Relaxed surfaces of GaYF6 (R-3)

Miller indices refer to the conventional cell with roughly a = 5.4 Å, c = 14.1 Å. A slab's termination, or an adsorbate's site, needn't be the most stable one. Unless it was free, the lattice is the bulk crystal's, which may come from another functional.

A (10-14) slab (24 F, 4 Ga and 4 Y atoms), relaxed in r2SCAN+rVV10 with the first 12 atoms held:
32
Lattice="5.1416 0 0 0 7.6141 0 0 0 25.8984" pbc="T T F"
F 1.86 6.559 11.542
Y 2.571 1.005 11.555
F 3.282 3.065 11.569
Ga 2.571 4.812 11.555
F 1.043 4.168 12.455
F 4.325 0.354 12.673
F 3.388 5.129 13.226
F 1.528 1.314 13.444
Ga 0 0.67 14.343
F 4.431 2.417 14.329
Y 0 4.477 14.343
F 0.711 6.537 14.357
F 0.857 1.996 7.465
F 3.452 5.595 7.617
F 0.551 7.263 8.739
Y 5.042 5.168 8.765
Ga 5.095 1.432 8.854
F 4.302 3.133 8.99
F 3.516 0.751 9.571
F 1.722 4.51 9.904
F 0.805 1.662 10.485
F 4.101 5.5 10.674
F 3.612 7.596 15.224
F 1.766 3.821 15.414
F 0.848 0.973 15.995
F 4.197 4.731 16.327
F 3.41 2.349 16.908
Ga 2.618 4.05 17.044
Y 2.671 0.314 17.133
F 2.02 5.833 17.159
F 4.26 7.501 18.281
F 1.714 3.487 18.434
